Relaxed structures from a DFT study of Be on Ga's site at the As core of the 30° Shockley partial in GaAs (F-43m)

They can include metastable forms and reference structures, such as a clean host or a free molecule. Learned potentials proposed many of the starting structures, and made any amorphous part.

The defect in the dipole's cell (As288BeGa287, charge -1), relaxed in r2SCAN:
576
Lattice="21.4436 -19.6645 0.9696 20.3312 19.6645 -0.8532 0 0 16.0337" pbc="T T T"
As 12.494 9.398 -0.357
Ga 28.73 10.248 -0.288
As 17.185 6.121 -0.181
As 24.154 6.126 -0.153
Ga 26.459 6.945 -0.207
As 19.488 9.392 -0.163
As 26.432 9.399 -0.21
Ga 14.826 10.21 -0.231
Ga 21.805 10.209 -0.157
As 14.852 12.672 -0.204
Ga 24.131 13.489 -0.151
As 21.915 2.852 -0.072
Ga 17.236 3.664 -0.111
Ga 24.218 3.673 -0.099
Ga 19.506 6.935 -0.149
As 21.817 12.667 -0.123
Ga 17.183 13.484 -0.131
As 24.183 15.947 -0.078
Ga 22.042 0.4 0.042
As 17.243 15.939 -0.046
Ga 19.571 16.772 -0.018
Ga 14.997 0.394 0.093
Ga 26.857 -2.86 0.237
Ga 12.934 -2.814 0.299
As 12.666 -0.379 0.317
As 29.296 -6.937 0.402
As 31.645 -3.584 0.394
Ga 10.672 -6.118 0.479
Ga 31.624 -6.067 0.495
As 10.642 -3.647 0.497
As 8.384 -6.976 0.597
Ga 6.175 -2.9 0.716
As 6.42 -0.439 0.813
Ga 34.002 -2.805 0.861
Ga 4.097 0.414 0.934
As 41.182 -0.429 1.105
Ga 38.907 0.417 1.164
As 4.253 2.871 1.196
As 34.17 -0.363 1.28
Ga 6.609 3.662 1.257
As 6.653 6.13 1.361
Ga 34.49 3.75 1.511
As 34.526 6.192 1.545
Ga 8.997 6.92 1.552
Ga 11.329 10.253 1.617
As 11.39 2.62 1.73
As 32.19 2.996 1.674
As 13.668 6.087 1.727
Ga 29.906 7 1.668
As 29.891 9.438 1.688
Ga 13.663 3.61 1.807
Ga 27.676 3.679 1.849
As 27.62 6.135 1.789
Ga 15.995 6.922 1.807
As 15.993 9.386 1.785
As 22.961 9.388 1.842
Ga 18.318 10.205 1.838
Ga 25.27 10.203 1.804
As 25.264 12.653 1.84
As 18.431 2.855 1.908
As 25.379 2.855 1.91
Ga 20.74 3.669 1.917
As 20.678 6.122 1.86
Ga 22.989 6.935 1.851
As 18.339 12.665 1.873
Ga 20.66 13.486 1.889
Ga 23.034 16.781 1.944
As 30.044 -0.408 1.952
Ga 18.573 0.404 2.035
Ga 25.513 0.401 2.013
As 20.715 15.944 1.97
As 16.287 -0.418 2.054
As 23.212 -0.42 2.056
As 18.725 -16.785 2.209
Ga 21.039 -15.955 2.178
As 21.04 -3.685 2.196
Ga 16.396 -2.866 2.201
Ga 23.351 -2.872 2.194
As 21.105 -13.5 2.252
Ga 16.498 -12.665 2.314
Ga 23.425 -12.68 2.263
As 16.501 -10.215 2.34
As 23.449 -10.224 2.29
Ga 18.81 -9.402 2.294
Ga 25.776 -9.415 2.336
As 18.786 -6.95 2.279
As 25.767 -6.958 2.307
Ga 14.157 -6.144 2.335
Ga 21.098 -6.138 2.26
As 14.107 -3.698 2.273
As 28.051 -3.68 2.284
Ga 30.372 -2.821 2.32
Be 11.627 0.369 2.274
Ga 11.876 -9.437 2.427
As 11.864 -6.998 2.424
Ga 28.094 -6.137 2.379
Ga 32.172 0.655 2.374
As 30.453 -10.264 2.483
As 32.793 -6.934 2.536
Ga 7.235 -6.196 2.628
Ga 9.531 -2.939 2.616
As 7.242 -3.758 2.708
Ga 35.135 -6.15 2.758
As 35.19 -3.691 2.845
Ga 37.547 -2.891 2.941
As 2.864 -0.416 2.909
Ga 7.418 0.405 2.933
Ga 0.571 0.42 2.992
As 9.628 -0.545 3.193
As 37.788 -0.438 3.157
Ga 35.506 0.364 3.254
As 7.769 2.841 3.281
As 35.618 2.852 3.462
Ga 10.177 3.572 3.588
As 10.161 6.062 3.593
Ga 33.371 7.02 3.561
As 12.494 9.403 3.648
Ga 31.084 3.853 3.688
As 31.049 6.27 3.678
Ga 12.487 6.926 3.695
Ga 28.73 10.214 3.718
As 14.938 2.841 3.836
As 28.842 2.864 3.84
As 17.191 6.126 3.824
Ga 26.459 6.943 3.8
As 19.488 9.391 3.844
As 26.427 9.392 3.797
Ga 14.826 10.218 3.775
Ga 21.803 10.206 3.85
As 14.849 12.683 3.805
As 21.908 2.85 3.934
Ga 17.243 3.672 3.889
Ga 24.211 3.666 3.909
As 24.153 6.12 3.854
Ga 19.509 6.937 3.856
As 21.807 12.661 3.885
Ga 17.183 13.49 3.881
Ga 24.118 13.479 3.856
As 24.144 15.932 3.931
As 12.891 -0.411 4.023
Ga 22.03 0.398 4.045
Ga 28.914 0.382 3.976
As 17.244 15.947 3.975
Ga 19.577 16.78 3.993
As 19.725 -0.414 4.068
As 26.63 -0.422 4.055
Ga 15.154 0.391 4.055
As 22.192 -16.784 4.166
Ga 17.579 -15.963 4.233
Ga 24.526 -15.959 4.175
As 17.557 -3.68 4.218
As 24.532 -3.692 4.22
Ga 19.86 -2.865 4.185
As 17.64 -13.505 4.299
As 24.59 -13.502 4.261
Ga 19.951 -12.684 4.266
Ga 26.928 -12.701 4.326
As 19.967 -10.228 4.292
Ga 22.284 -9.412 4.292
As 22.267 -6.957 4.272
As 15.311 -6.947 4.34
Ga 17.618 -6.13 4.28
Ga 24.587 -6.145 4.296
Ga 12.979 -2.851 4.281
Ga 26.849 -2.867 4.253
As 13.03 -10.2 4.437
As 26.954 -10.234 4.35
Ga 15.339 -9.396 4.351
As 29.298 -6.939 4.41
As 31.657 -3.585 4.4
Ga 29.288 -9.415 4.461
Ga 10.731 -6.287 4.472
Ga 31.628 -6.07 4.502
As 10.762 -3.881 4.469
As 8.398 -7.013 4.601
Ga 6.107 -2.894 4.723
Ga 34.037 -2.847 4.855
As 6.159 -0.425 4.851
Ga 32.25 0.651 4.859
Ga 3.925 0.441 4.965
As 41.2 -0.419 5.122
Ga 38.897 0.412 5.199
As 4.229 2.884 5.212
As 34.371 -0.432 5.279
Ga 6.595 3.679 5.27
As 6.642 6.138 5.378
Ga 34.509 3.755 5.479
As 34.534 6.195 5.533
As 32.226 2.976 5.636
Ga 8.991 6.915 5.56
Ga 11.328 10.25 5.626
As 9.596 -0.609 5.733
As 11.427 2.803 5.69
As 13.688 6.126 5.728
Ga 29.902 7.009 5.712
As 29.89 9.446 5.717
Ga 13.739 3.665 5.798
Ga 27.669 3.684 5.827
As 27.617 6.14 5.798
Ga 16.013 6.941 5.811
As 16.001 9.399 5.791
As 22.961 9.389 5.85
Ga 18.325 10.209 5.845
Ga 25.271 10.203 5.812
As 25.266 12.655 5.843
As 30.239 -0.351 5.948
As 18.428 2.855 5.917
As 25.374 2.855 5.918
Ga 20.739 3.667 5.929
As 20.677 6.121 5.869
Ga 22.99 6.935 5.858
As 18.343 12.665 5.88
Ga 20.663 13.486 5.9
Ga 11.792 0.382 6.037
Ga 25.48 0.401 6.042
As 20.717 15.941 5.982
Ga 23.034 16.774 5.963
As 16.262 -0.415 6.109
As 23.192 -0.424 6.067
Ga 18.561 0.405 6.07
As 18.723 -16.787 6.221
Ga 21.04 -15.96 6.187
As 21.036 -3.687 6.199
Ga 16.399 -2.863 6.223
Ga 23.347 -2.874 6.202
As 21.106 -13.503 6.261
Ga 16.503 -12.662 6.316
Ga 23.43 -12.685 6.271
As 16.502 -10.214 6.341
As 23.453 -10.227 6.298
Ga 18.811 -9.402 6.299
Ga 25.78 -9.412 6.342
As 18.786 -6.951 6.281
As 25.776 -6.951 6.315
Ga 21.097 -6.138 6.266
As 14.104 -3.686 6.298
As 28.074 -3.661 6.29
Ga 30.4 -2.784 6.319
Ga 14.151 -6.138 6.354
Ga 28.105 -6.124 6.385
Ga 9.562 -2.991 6.395
As 30.452 -10.268 6.493
Ga 11.875 -9.429 6.477
As 11.86 -6.988 6.5
As 32.79 -6.936 6.547
Ga 7.238 -6.194 6.617
As 7.257 -3.752 6.672
Ga 7.514 0.407 6.739
Ga 35.13 -6.15 6.776
As 35.176 -3.689 6.878
Ga 37.527 -2.877 6.956
As 2.852 -0.426 6.973
Ga 0.573 0.42 7.034
As 37.71 -0.415 7.192
Ga 35.413 0.449 7.33
As 7.803 2.823 7.269
As 35.598 2.909 7.479
Ga 10.181 3.577 7.618
As 10.166 6.066 7.606
Ga 33.377 6.973 7.565
Ga 31.082 3.726 7.674
As 31.069 6.176 7.676
Ga 12.494 6.925 7.707
As 12.495 9.402 7.658
Ga 28.73 10.245 7.728
As 28.81 2.882 7.839
As 17.188 6.124 7.834
Ga 26.459 6.945 7.81
As 26.432 9.399 7.806
Ga 14.828 10.212 7.784
As 14.853 12.674 7.812
Ga 28.992 0.438 7.912
As 14.925 2.852 7.852
As 21.915 2.852 7.943
Ga 17.247 3.668 7.902
Ga 24.218 3.673 7.917
As 24.153 6.126 7.863
Ga 19.509 6.937 7.866
As 19.489 9.394 7.853
Ga 21.807 10.21 7.859
As 21.818 12.668 7.894
Ga 17.184 13.485 7.885
Ga 24.132 13.49 7.865
As 24.184 15.949 7.939
As 26.691 -0.412 8.034
As 17.244 15.94 7.971
Ga 19.572 16.773 7.999
As 19.749 -0.419 8.073
Ga 15.054 0.406 8.092
Ga 22.039 0.4 8.057
As 22.191 -16.783 8.18
Ga 17.58 -15.955 8.245
Ga 24.521 -15.955 8.191
As 17.57 -3.691 8.224
As 24.536 -3.686 8.226
Ga 19.87 -2.87 8.194
As 12.731 -0.43 8.193
As 17.637 -13.497 8.309
As 24.589 -13.499 8.277
Ga 19.95 -12.68 8.274
Ga 26.923 -12.69 8.341
As 19.966 -10.223 8.301
Ga 22.284 -9.409 8.299
As 15.32 -6.961 8.343
As 22.268 -6.953 8.279
Ga 17.625 -6.142 8.287
Ga 24.59 -6.142 8.302
Ga 12.943 -2.874 8.301
Ga 26.856 -2.86 8.254
As 13.045 -10.251 8.442
As 26.952 -10.227 8.361
Ga 15.344 -9.411 8.357
As 29.296 -6.938 8.419
As 31.645 -3.585 8.411
Ga 29.288 -9.413 8.468
Ga 10.672 -6.125 8.491
Ga 31.625 -6.067 8.512
As 10.635 -3.649 8.498
As 8.383 -6.978 8.612
Ga 6.176 -2.9 8.727
As 6.424 -0.436 8.819
Ga 34.002 -2.806 8.878
Ga 4.096 0.414 8.947
As 41.184 -0.428 9.121
Ga 38.909 0.417 9.18
As 4.253 2.872 9.212
As 34.17 -0.363 9.297
Ga 6.606 3.671 9.271
As 6.651 6.135 9.377
Ga 34.49 3.75 9.527
As 34.526 6.193 9.561
Ga 8.993 6.924 9.571
Ga 11.33 10.253 9.635
As 11.388 2.784 9.732
As 32.19 2.996 9.691
As 13.677 6.11 9.745
Ga 29.906 6.998 9.684
As 29.89 9.437 9.705
Ga 13.725 3.644 9.826
As 27.619 6.135 9.805
Ga 16.007 6.933 9.824
As 15.997 9.394 9.802
Ga 25.268 10.199 9.82
As 18.434 2.855 9.925
As 25.378 2.855 9.927
Ga 20.743 3.669 9.934
Ga 27.675 3.678 9.865
As 20.679 6.122 9.877
Ga 22.99 6.934 9.868
As 22.96 9.387 9.859
Ga 18.323 10.209 9.855
As 25.259 12.649 9.857
As 18.34 12.668 9.89
Ga 20.662 13.488 9.906
As 30.043 -0.408 9.968
Ga 25.511 0.401 10.029
As 20.716 15.945 9.986
Ga 23.035 16.782 9.961
As 16.294 -0.421 10.072
As 23.209 -0.42 10.072
Ga 18.582 0.405 10.053
As 18.726 -16.785 10.226
Ga 21.04 -15.955 10.194
As 21.039 -3.685 10.212
Ga 16.405 -2.872 10.218
Ga 23.351 -2.872 10.211
As 21.105 -13.5 10.269
Ga 16.498 -12.664 10.33
Ga 23.426 -12.68 10.28
As 23.45 -10.225 10.307
Ga 18.81 -9.403 10.31
As 18.785 -6.951 10.296
As 25.768 -6.958 10.325
Ga 21.098 -6.138 10.277
As 14.114 -3.705 10.291
As 28.052 -3.681 10.301
Ga 30.372 -2.822 10.337
Ga 11.637 0.381 10.282
As 16.499 -10.213 10.356
Ga 11.876 -9.439 10.442
Ga 25.777 -9.415 10.353
As 11.863 -6.999 10.439
Ga 14.159 -6.155 10.351
Ga 28.095 -6.138 10.396
Ga 32.172 0.655 10.391
As 30.453 -10.262 10.501
As 32.793 -6.934 10.553
Ga 7.23 -6.208 10.645
Ga 9.53 -3.004 10.63
As 7.23 -3.77 10.724
Ga 35.135 -6.15 10.775
As 35.19 -3.691 10.862
As 2.867 -0.415 10.926
Ga 37.547 -2.89 10.957
Ga 0.572 0.42 11.009
Ga 7.363 0.432 10.952
As 37.789 -0.437 11.173
As 9.527 -0.614 11.268
Ga 35.507 0.364 11.271
As 7.766 2.852 11.3
As 35.618 2.853 11.478
As 10.158 6.075 11.62
Ga 33.371 7.02 11.578
Ga 10.162 3.592 11.662
Ga 31.084 3.853 11.705
As 31.048 6.27 11.695
Ga 12.49 6.929 11.721
As 12.494 9.405 11.667
Ga 28.73 10.21 11.735
As 17.193 6.129 11.843
Ga 26.458 6.941 11.817
As 26.426 9.39 11.814
Ga 14.827 10.219 11.794
As 14.85 12.683 11.823
As 14.945 2.848 11.866
As 28.841 2.864 11.857
Ga 17.255 3.676 11.909
Ga 24.211 3.665 11.926
As 24.153 6.119 11.871
Ga 19.512 6.938 11.874
As 19.488 9.392 11.861
Ga 21.804 10.207 11.868
As 21.807 12.661 11.902
Ga 17.183 13.49 11.899
Ga 24.117 13.478 11.875
As 24.143 15.932 11.948
Ga 28.914 0.382 11.993
As 21.908 2.85 11.952
As 17.244 15.948 11.991
Ga 19.577 16.781 12.01
As 19.723 -0.414 12.09
As 26.63 -0.422 12.071
Ga 15.207 0.407 12.087
Ga 22.029 0.398 12.063
As 22.194 -16.784 12.183
Ga 17.578 -15.963 12.25
Ga 24.528 -15.959 12.195
As 17.558 -3.68 12.238
As 24.531 -3.693 12.237
Ga 19.862 -2.864 12.202
As 12.961 -0.453 12.189
As 17.64 -13.504 12.316
As 24.591 -13.502 12.279
Ga 19.951 -12.684 12.283
Ga 26.929 -12.701 12.347
As 19.967 -10.227 12.309
Ga 22.284 -9.412 12.309
As 22.267 -6.957 12.288
Ga 17.617 -6.132 12.298
Ga 24.587 -6.145 12.313
Ga 12.99 -2.912 12.316
Ga 26.849 -2.867 12.27
As 26.955 -10.234 12.368
Ga 15.338 -9.395 12.369
As 15.309 -6.945 12.363
As 29.299 -6.94 12.428
As 31.657 -3.586 12.417
As 13.029 -10.2 12.454
Ga 29.289 -9.417 12.481
Ga 10.732 -6.303 12.493
Ga 31.628 -6.07 12.519
As 10.758 -3.895 12.501
As 8.396 -7.017 12.619
Ga 6.107 -2.897 12.745
Ga 34.037 -2.847 12.872
As 6.153 -0.425 12.883
Ga 32.25 0.651 12.876
Ga 3.917 0.442 12.988
As 41.2 -0.419 13.138
Ga 38.897 0.412 13.216
As 4.231 2.884 13.231
As 34.371 -0.432 13.296
Ga 6.599 3.679 13.305
As 6.643 6.138 13.399
Ga 34.509 3.755 13.496
As 34.533 6.196 13.55
Ga 8.993 6.912 13.596
Ga 11.328 10.249 13.646
As 11.426 2.791 13.73
As 32.226 2.977 13.653
Ga 29.902 7.009 13.729
As 29.889 9.445 13.735
As 9.595 -0.62 13.795
Ga 13.736 3.662 13.833
Ga 27.669 3.684 13.844
As 13.686 6.123 13.751
As 27.616 6.14 13.816
Ga 16.011 6.94 13.832
As 16 9.398 13.809
Ga 25.27 10.202 13.83
As 18.428 2.855 13.939
As 25.374 2.855 13.935
Ga 20.739 3.667 13.947
As 20.677 6.121 13.887
Ga 22.989 6.934 13.876
As 22.96 9.388 13.867
Ga 18.325 10.209 13.863
As 18.343 12.665 13.898
As 25.264 12.653 13.86
Ga 20.662 13.485 13.917
As 30.239 -0.351 13.964
As 20.716 15.941 13.998
Ga 23.032 16.774 13.982
As 23.192 -0.424 14.084
Ga 18.562 0.405 14.098
Ga 25.481 0.401 14.059
As 18.723 -16.787 14.237
Ga 21.04 -15.96 14.204
As 21.036 -3.687 14.217
Ga 16.4 -2.861 14.243
Ga 23.347 -2.874 14.219
As 16.262 -0.41 14.155
Ga 11.79 0.376 14.166
As 21.106 -13.503 14.278
Ga 16.503 -12.662 14.332
Ga 23.43 -12.685 14.289
As 23.453 -10.227 14.315
Ga 18.811 -9.402 14.316
As 18.786 -6.951 14.299
As 25.776 -6.952 14.332
Ga 21.097 -6.138 14.283
As 14.106 -3.687 14.346
As 28.074 -3.661 14.306
Ga 30.4 -2.784 14.336
As 16.502 -10.214 14.358
Ga 25.78 -9.412 14.36
Ga 14.152 -6.139 14.382
Ga 28.105 -6.124 14.402
Ga 9.563 -3.006 14.438
As 30.452 -10.27 14.515
Ga 11.876 -9.431 14.496
As 11.861 -6.99 14.524
As 32.79 -6.937 14.564
Ga 7.236 -6.198 14.636
As 7.254 -3.756 14.693
Ga 35.13 -6.15 14.794
Ga 7.505 0.413 14.778
As 35.176 -3.69 14.895
Ga 37.527 -2.877 14.973
As 2.849 -0.426 14.995
Ga 0.571 0.42 15.052
As 37.71 -0.415 15.208
Ga 35.413 0.449 15.346
As 7.819 2.824 15.294
As 35.598 2.909 15.496
As 10.169 6.042 15.631
Ga 33.378 6.973 15.582
Ga 10.218 3.541 15.706
Ga 31.082 3.726 15.691
As 31.069 6.177 15.694
Ga 12.488 6.919 15.733
Ga 28.993 0.438 15.929
As 14.916 2.846 15.879
As 28.81 2.883 15.856
As 19.753 -0.419 16.095
As 26.692 -0.412 16.05
As 22.191 -16.783 16.197
Ga 24.521 -15.955 16.211
As 17.569 -3.689 16.244
As 24.536 -3.686 16.243
Ga 19.869 -2.871 16.212
Ga 17.579 -15.955 16.262
As 17.637 -13.497 16.325
As 24.589 -13.499 16.295
Ga 19.95 -12.68 16.29
As 19.966 -10.223 16.317
Ga 22.284 -9.409 16.315
As 22.268 -6.953 16.295
Ga 17.625 -6.14 16.305
Ga 24.59 -6.142 16.319
Ga 26.924 -12.692 16.362
As 26.952 -10.228 16.378
Ga 15.344 -9.412 16.376
As 15.322 -6.963 16.367
As 13.046 -10.252 16.461
Ga 29.287 -9.412 16.487
